Relaxed structures: Pm-3m CsCl(110) on Pbam PbZrO3(001)

3 cells of CsCl(110) on 1 of PbZrO3(001), with [1-10] along [100]; the film is strained by +1.6% and −3.9% in the plane and +0.7% along its normal. The learned potential PET-MAD placed the film on the substrate, for up to three pairs of terminations. DFT then relaxed up to 6 Å on each side of the interface, with the rest of the substrate held and the rest of the film rigid, and the same atoms of each slab alone.

The interface (21 Cl, 21 Cs, 72 O, 24 Pb and 24 Zr atoms), relaxed in r2SCAN+rVV10:
162
Lattice="5.8805 0 0 0 11.8044 0 0 0 57.6" pbc="T T F"
Pb 0.816 1.592 7.122
Pb 3.758 4.315 7.121
O 4.185 7.847 7.425
O 1.24 9.854 7.425
Pb 1.85 7.668 7.464
Pb 4.792 10.034 7.458
O 4.606 2.264 7.588
O 1.671 3.641 7.587
O 0.28 0.316 9.014
O 3.228 5.578 9.02
O 0.258 6.092 9.256
O 3.192 11.617 9.252
Zr 4.489 7.271 9.391
Zr 1.544 10.436 9.39
Zr 4.364 1.495 9.525
Zr 1.427 4.406 9.524
O 2.529 8.52 9.53
O 5.467 9.186 9.529
O 2.973 2.888 10.031
O 0.034 3.013 10.029
O 4.71 1.018 11.534
Pb 1.242 1.542 11.512
Pb 4.179 4.365 11.512
O 1.774 4.884 11.535
O 4.12 7.146 11.454
Pb 1.685 7.46 11.523
Pb 4.629 10.252 11.525
O 1.182 10.557 11.453
O 0.182 2.816 13.296
O 3.122 3.086 13.296
O 2.759 8.718 13.296
O 5.699 8.989 13.296
Zr 4.36 1.469 13.561
Zr 1.42 4.433 13.561
Zr 4.46 7.371 13.561
Zr 1.52 10.335 13.561
O 2.94 0 13.742
O 0 5.902 13.742
O 0 0 13.949
O 2.94 5.902 13.949
Pb 1.189 1.45 15.607
O 4.562 1.858 15.607
O 1.622 4.045 15.607
Pb 4.129 4.452 15.607
Pb 1.752 7.352 15.607
O 4.259 7.76 15.607
O 1.319 9.947 15.607
Pb 4.692 10.354 15.607
O 0 0 17.264
O 2.94 5.902 17.264
O 2.94 0 17.471
O 0 5.902 17.471
Zr 4.36 1.469 17.652
Zr 1.42 4.433 17.652
Zr 4.46 7.371 17.652
Zr 1.52 10.335 17.652
O 0.182 2.816 17.917
O 3.122 3.086 17.917
O 2.759 8.718 17.917
O 5.699 8.989 17.917
O 4.705 1.11 19.703
Pb 1.231 1.52 19.703
Pb 4.172 4.382 19.703
O 1.764 4.792 19.703
O 4.116 7.013 19.703
Pb 1.709 7.422 19.703
Pb 4.649 10.284 19.703
O 1.176 10.694 19.703
O 0.182 2.816 21.489
O 3.122 3.086 21.489
O 2.759 8.718 21.489
O 5.699 8.989 21.489
Zr 4.36 1.469 21.754
Zr 1.42 4.433 21.754
Zr 4.46 7.371 21.754
Zr 1.52 10.335 21.754
O 2.94 0 21.935
O 0 5.902 21.935
O 0 0 22.142
O 2.94 5.902 22.142
Pb 1.189 1.45 23.8
O 4.562 1.858 23.8
O 1.622 4.045 23.8
Pb 4.129 4.452 23.8
Pb 1.752 7.352 23.8
O 4.259 7.76 23.8
O 1.319 9.947 23.8
Pb 4.692 10.354 23.8
O 0 0 25.457
O 2.94 5.902 25.457
O 2.95 0.012 25.605
O 0.027 5.9 25.596
Zr 4.372 1.482 25.814
Zr 4.471 7.354 25.797
Zr 1.433 4.434 25.866
Zr 1.525 10.376 25.868
O 0.179 2.821 26.132
O 3.113 3.074 26.133
O 2.834 8.773 26.175
O 5.781 8.916 26.199
O 4.238 6.86 27.806
O 4.594 1.171 27.892
Pb 1.547 7.584 27.928
O 1.328 10.695 27.934
O 1.661 4.613 27.995
Pb 4.532 10.193 27.985
Pb 1.338 1.741 28.088
Pb 4.199 4.248 28.093
O 2.912 8.804 29.491
O 5.803 8.839 29.516
Zr 4.394 7.272 29.671
Zr 4.413 1.344 29.806
O 0.076 2.882 29.816
O 3.04 2.942 29.835
Zr 1.466 10.399 29.92
Zr 1.458 4.552 30.025
O 5.865 5.914 30.13
O 2.997 5.89 30.239
O 2.983 11.723 30.17
O 5.835 11.72 30.265
Cl 1.47 9.097 32.481
Cs 4.414 10.854 32.845
Cl 1.44 4.77 32.858
Cs 4.4 2.925 32.972
Cs 4.396 6.769 32.999
Cl 1.482 1.046 33.197
Cl 4.4 4.925 35.817
Cs 1.461 6.874 35.832
Cl 4.405 8.792 35.778
Cs 1.469 10.809 35.794
Cl 4.409 0.966 35.904
Cs 1.462 2.921 35.899
Cl 1.465 0.967 38.749
Cs 4.405 2.934 38.749
Cl 1.465 4.902 38.749
Cs 4.405 6.869 38.749
Cl 1.465 8.836 38.749
Cs 4.405 10.804 38.749
Cl 4.405 0.967 41.662
Cs 1.465 2.934 41.662
Cl 4.405 4.902 41.662
Cs 1.465 6.869 41.662
Cl 4.405 8.836 41.662
Cs 1.465 10.804 41.662
Cl 1.465 0.967 44.576
Cs 4.405 2.934 44.576
Cl 1.465 4.902 44.576
Cs 4.405 6.869 44.576
Cl 1.465 8.836 44.576
Cs 4.405 10.804 44.576
Cl 4.404 0.966 47.527
Cs 1.473 2.939 47.503
Cl 4.404 4.901 47.527
Cs 1.473 6.874 47.503
Cl 4.404 8.835 47.527
Cs 1.473 10.809 47.503
Cl 1.456 0.968 50.383
Cs 4.401 2.935 50.406
Cl 1.456 4.902 50.383
Cs 4.401 6.87 50.406
Cl 1.456 8.837 50.383
Cs 4.401 10.805 50.406

The strained slab of Pm-3m CsCl(110) alone (21 Cl and 21 Cs atoms), relaxed in r2SCAN+rVV10:
42
Lattice="5.8805 0 0 0 11.8044 0 0 0 30.72" pbc="T T F"
Cl 1.446 0.971 6.638
Cs 4.4 2.938 6.622
Cl 1.45 4.902 6.635
Cs 4.395 6.873 6.615
Cl 1.455 8.839 6.631
Cs 4.4 10.813 6.612
Cl 4.401 0.97 9.498
Cs 1.466 2.935 9.513
Cl 4.4 4.906 9.497
Cs 1.468 6.873 9.504
Cl 4.398 8.84 9.489
Cs 1.462 10.802 9.514
Cl 1.469 0.969 12.452
Cs 4.409 2.936 12.452
Cl 1.469 4.904 12.452
Cs 4.409 6.871 12.452
Cl 1.469 8.838 12.452
Cs 4.409 10.806 12.452
Cl 4.409 0.969 15.365
Cs 1.469 2.936 15.365
Cl 4.409 4.904 15.365
Cs 1.469 6.871 15.365
Cl 4.409 8.838 15.365
Cs 1.469 10.806 15.365
Cl 1.469 0.969 18.278
Cs 4.409 2.936 18.278
Cl 1.469 4.904 18.278
Cs 4.409 6.871 18.278
Cl 1.469 8.838 18.278
Cs 4.409 10.806 18.278
Cl 4.408 0.968 21.23
Cs 1.477 2.942 21.206
Cl 4.408 4.903 21.23
Cs 1.477 6.876 21.206
Cl 4.408 8.837 21.23
Cs 1.477 10.811 21.206
Cl 1.46 0.97 24.085
Cs 4.405 2.937 24.108
Cl 1.46 4.904 24.085
Cs 4.405 6.872 24.108
Cl 1.46 8.839 24.085
Cs 4.405 10.807 24.108

The interface (21 Cl, 21 Cs, 72 O, 24 Pb and 24 Zr atoms), relaxed in r2SCAN+rVV10:
162
Lattice="5.8805 0 0 0 11.8044 0 0 0 57.6" pbc="T T F"
Pb 1.123 1.361 7.23
Pb 4.069 4.543 7.238
Pb 1.805 7.257 7.246
Pb 4.75 10.448 7.245
O 4.814 0.945 7.369
O 1.878 4.953 7.37
O 3.997 6.843 7.371
O 1.06 10.867 7.371
O 3.272 3.201 9.049
O 5.556 9.095 9.045
O 0.334 2.697 9.05
O 2.614 8.608 9.05
Zr 4.384 1.483 9.336
Zr 1.443 4.419 9.336
Zr 4.435 7.383 9.335
Zr 1.496 10.324 9.336
O 5.875 5.896 9.404
O 2.944 11.802 9.406
O 2.935 5.903 9.874
O 5.878 11.8 9.875
Pb 1.174 1.439 11.41
O 4.551 1.85 11.398
O 1.608 4.05 11.399
Pb 4.113 4.468 11.411
Pb 1.763 7.347 11.412
O 4.275 7.749 11.398
O 1.337 9.956 11.398
Pb 4.701 10.369 11.413
O 0 0 13.062
O 2.94 5.902 13.062
O 2.94 0 13.269
O 0 5.902 13.269
Zr 4.36 1.469 13.45
Zr 1.42 4.433 13.45
Zr 4.46 7.371 13.45
Zr 1.52 10.335 13.45
O 0.182 2.816 13.715
O 3.122 3.086 13.715
O 2.759 8.718 13.715
O 5.699 8.989 13.715
O 4.705 1.11 15.501
Pb 1.231 1.52 15.501
Pb 4.172 4.382 15.501
O 1.764 4.792 15.501
O 4.116 7.013 15.501
Pb 1.709 7.422 15.501
Pb 4.649 10.284 15.501
O 1.176 10.694 15.501
O 0.182 2.816 17.287
O 3.122 3.086 17.287
O 2.759 8.718 17.287
O 5.699 8.989 17.287
Zr 4.36 1.469 17.552
Zr 1.42 4.433 17.552
Zr 4.46 7.371 17.552
Zr 1.52 10.335 17.552
O 2.94 0 17.733
O 0 5.902 17.733
O 0 0 17.94
O 2.94 5.902 17.94
Pb 1.189 1.45 19.598
O 4.562 1.858 19.598
O 1.622 4.045 19.598
Pb 4.129 4.452 19.598
Pb 1.752 7.352 19.598
O 4.259 7.76 19.598
O 1.319 9.947 19.598
Pb 4.692 10.354 19.598
O 0 0 21.255
O 2.94 5.902 21.255
O 2.94 0 21.462
O 0 5.902 21.462
Zr 4.36 1.469 21.643
Zr 1.42 4.433 21.643
Zr 4.46 7.371 21.643
Zr 1.52 10.335 21.643
O 0.182 2.816 21.908
O 3.122 3.086 21.908
O 2.759 8.718 21.908
O 5.699 8.989 21.908
O 4.705 1.11 23.694
Pb 1.231 1.52 23.694
Pb 4.172 4.382 23.694
O 1.764 4.792 23.694
O 4.116 7.013 23.694
Pb 1.709 7.422 23.694
Pb 4.649 10.284 23.694
O 1.176 10.694 23.694
O 0.154 2.856 25.429
O 3.071 3.064 25.429
O 2.802 8.759 25.44
O 5.723 8.972 25.441
Zr 4.366 1.489 25.69
Zr 4.444 7.369 25.711
Zr 1.435 4.42 25.765
Zr 1.496 10.293 25.764
O 0.028 5.931 25.913
O 2.914 0.024 25.982
O 5.866 0.015 26.188
O 2.945 5.922 26.194
O 4.451 1.976 27.702
Pb 1.359 1.278 27.833
O 4.443 7.716 27.784
O 1.421 9.976 27.832
O 1.496 4.227 27.886
Pb 4.565 10.467 27.873
Pb 4.189 4.603 28.02
Pb 1.571 7.108 27.961
O 5.855 0.037 29.381
O 2.958 0.039 29.452
Zr 4.362 1.575 29.571
O 2.95 5.968 29.612
Zr 4.47 7.523 29.696
O 5.861 5.925 29.796
Zr 1.521 10.263 29.821
Zr 1.389 4.301 29.912
O 3.033 3.051 30.038
O 0.008 2.875 30.103
O 2.976 8.899 30.115
O 5.828 8.983 30.125
Cl 1.476 11.547 32.4
Cs 4.421 9.785 32.747
Cl 1.479 4.061 32.75
Cs 4.444 2.061 32.897
Cs 4.407 5.906 32.859
Cl 1.471 7.783 33.086
Cl 4.428 0.039 35.673
Cs 1.492 1.954 35.725
Cl 4.426 3.905 35.709
Cs 1.483 9.824 35.686
Cs 1.48 5.907 35.789
Cl 4.421 7.863 35.796
Cs 4.426 1.96 38.643
Cl 1.486 3.928 38.643
Cs 4.426 5.895 38.643
Cl 1.486 7.863 38.643
Cs 4.426 9.83 38.643
Cl 1.486 11.797 38.643
Cs 1.486 1.96 41.556
Cl 4.426 3.928 41.556
Cs 1.486 5.895 41.556
Cl 4.426 7.863 41.556
Cs 1.486 9.83 41.556
Cl 4.426 11.797 41.556
Cs 4.426 1.96 44.469
Cl 1.486 3.928 44.469
Cs 4.426 5.895 44.469
Cl 1.486 7.863 44.469
Cs 4.426 9.83 44.469
Cl 1.486 11.797 44.469
Cs 1.494 1.966 47.397
Cl 4.425 3.927 47.421
Cs 1.494 5.901 47.397
Cl 4.425 7.862 47.421
Cs 1.494 9.835 47.397
Cl 4.425 11.796 47.421
Cs 4.422 1.961 50.299
Cl 1.477 3.929 50.276
Cs 4.422 5.896 50.299
Cl 1.477 7.863 50.276
Cs 4.422 9.831 50.299
Cl 1.477 11.798 50.276

The interface (21 Cl, 21 Cs, 72 O, 24 Pb and 24 Zr atoms), relaxed in r2SCAN+rVV10:
162
Lattice="5.8805 0 0 0 11.8044 0 0 0 57.6" pbc="T T F"
O 0.055 2.835 7.148
O 2.994 3.064 7.149
O 2.888 8.742 7.146
O 5.832 8.959 7.136
O 2.938 0.002 7.422
Zr 4.312 1.585 7.45
O 5.872 5.895 7.428
Zr 4.505 7.492 7.449
Zr 1.372 4.317 7.451
Zr 1.564 10.216 7.452
O 2.937 5.903 7.732
O 0.001 11.802 7.732
Pb 1.255 1.322 9.248
Pb 4.201 4.589 9.244
Pb 1.68 7.224 9.256
Pb 4.617 10.495 9.263
O 4.401 1.775 9.389
O 1.453 4.12 9.39
O 4.426 7.681 9.39
O 1.484 10.019 9.391
O 0.002 0 10.987
O 2.937 5.905 10.984
O 5.878 5.901 11.326
O 2.945 11.802 11.323
Zr 4.368 1.481 11.466
Zr 1.427 4.426 11.465
Zr 4.452 7.381 11.465
Zr 1.513 10.328 11.465
O 0.182 2.816 11.722
O 3.122 3.086 11.722
O 2.759 8.718 11.722
O 5.699 8.989 11.722
O 4.705 1.11 13.508
Pb 1.231 1.52 13.508
Pb 4.172 4.382 13.508
O 1.764 4.792 13.508
O 4.116 7.013 13.508
Pb 1.709 7.422 13.508
Pb 4.649 10.284 13.508
O 1.176 10.694 13.508
O 0.182 2.816 15.294
O 3.122 3.086 15.294
O 2.759 8.718 15.294
O 5.699 8.989 15.294
Zr 4.36 1.469 15.56
Zr 1.42 4.433 15.56
Zr 4.46 7.371 15.56
Zr 1.52 10.335 15.56
O 2.94 0 15.74
O 0 5.902 15.74
O 0 0 15.947
O 2.94 5.902 15.947
Pb 1.189 1.45 17.605
O 4.562 1.858 17.605
O 1.622 4.045 17.605
Pb 4.129 4.452 17.605
Pb 1.752 7.352 17.605
O 4.259 7.76 17.605
O 1.319 9.947 17.605
Pb 4.692 10.354 17.605
O 0 0 19.263
O 2.94 5.902 19.263
O 2.94 0 19.47
O 0 5.902 19.47
Zr 4.36 1.469 19.65
Zr 1.42 4.433 19.65
Zr 4.46 7.371 19.65
Zr 1.52 10.335 19.65
O 0.182 2.816 19.915
O 3.122 3.086 19.915
O 2.759 8.718 19.915
O 5.699 8.989 19.915
O 4.705 1.11 21.701
Pb 1.231 1.52 21.701
Pb 4.172 4.382 21.701
O 1.764 4.792 21.701
O 4.116 7.013 21.701
Pb 1.709 7.422 21.701
Pb 4.649 10.284 21.701
O 1.176 10.694 21.701
O 0.182 2.816 23.487
O 3.122 3.086 23.487
O 2.759 8.718 23.487
O 5.699 8.989 23.487
Zr 4.36 1.469 23.753
Zr 1.42 4.433 23.753
Zr 4.46 7.371 23.753
Zr 1.52 10.335 23.753
O 2.94 0 23.933
O 0 5.902 23.933
O 0 0 24.14
O 2.94 5.902 24.14
Pb 4.139 4.49 25.701
Pb 1.177 1.442 25.754
O 4.569 1.856 25.793
O 1.616 4.144 25.831
Pb 1.747 7.458 25.813
O 4.254 7.667 25.838
O 1.321 9.875 25.779
Pb 4.69 10.383 25.83
O 0.101 0.04 27.315
O 3.264 5.618 27.607
O 3.077 11.634 27.564
Zr 4.332 1.43 27.843
Zr 1.462 4.363 27.895
Zr 4.418 7.469 27.935
Zr 1.538 10.347 27.857
O 0.227 6.117 27.977
O 2.547 8.518 27.99
O 5.553 9.163 28.15
O 0.097 2.854 28.19
O 2.967 2.881 28.159
Pb 4.18 4.707 29.632
O 4.754 0.856 29.813
Pb 1.552 7.125 29.83
O 1.212 10.931 29.797
O 1.9 4.865 29.884
O 3.926 7.022 29.878
Pb 0.999 1.53 29.998
Pb 4.965 10.394 30.11
Cs 3.157 0.525 32.91
Cl 0.107 2.474 32.908
Cs 2.892 4.48 32.994
Cl 0.149 6.448 33.026
Cs 3.194 8.367 32.959
Cl 0.177 10.394 33.034
Cl 3.067 2.5 35.833
Cs 0.095 4.473 35.849
Cl 3.102 10.387 35.841
Cs 0.158 0.55 35.865
Cl 3.074 6.441 35.872
Cs 0.167 8.412 35.872
Cs 3.082 0.544 38.767
Cl 0.141 2.511 38.767
Cs 3.082 4.479 38.767
Cl 0.141 6.446 38.767
Cs 3.082 8.413 38.767
Cl 0.141 10.381 38.767
Cs 0.141 0.544 41.68
Cl 3.082 2.511 41.68
Cs 0.141 4.479 41.68
Cl 3.082 6.446 41.68
Cs 0.141 8.413 41.68
Cl 3.082 10.381 41.68
Cs 3.082 0.544 44.594
Cl 0.141 2.511 44.594
Cs 3.082 4.479 44.594
Cl 0.141 6.446 44.594
Cs 3.082 8.413 44.594
Cl 0.141 10.381 44.594
Cs 0.149 0.549 47.521
Cl 3.081 2.51 47.545
Cs 0.149 4.484 47.521
Cl 3.081 6.445 47.545
Cs 0.149 8.419 47.521
Cl 3.081 10.38 47.545
Cs 3.078 0.545 50.424
Cl 0.132 2.512 50.401
Cs 3.078 4.479 50.424
Cl 0.132 6.447 50.401
Cs 3.078 8.414 50.424
Cl 0.132 10.382 50.401
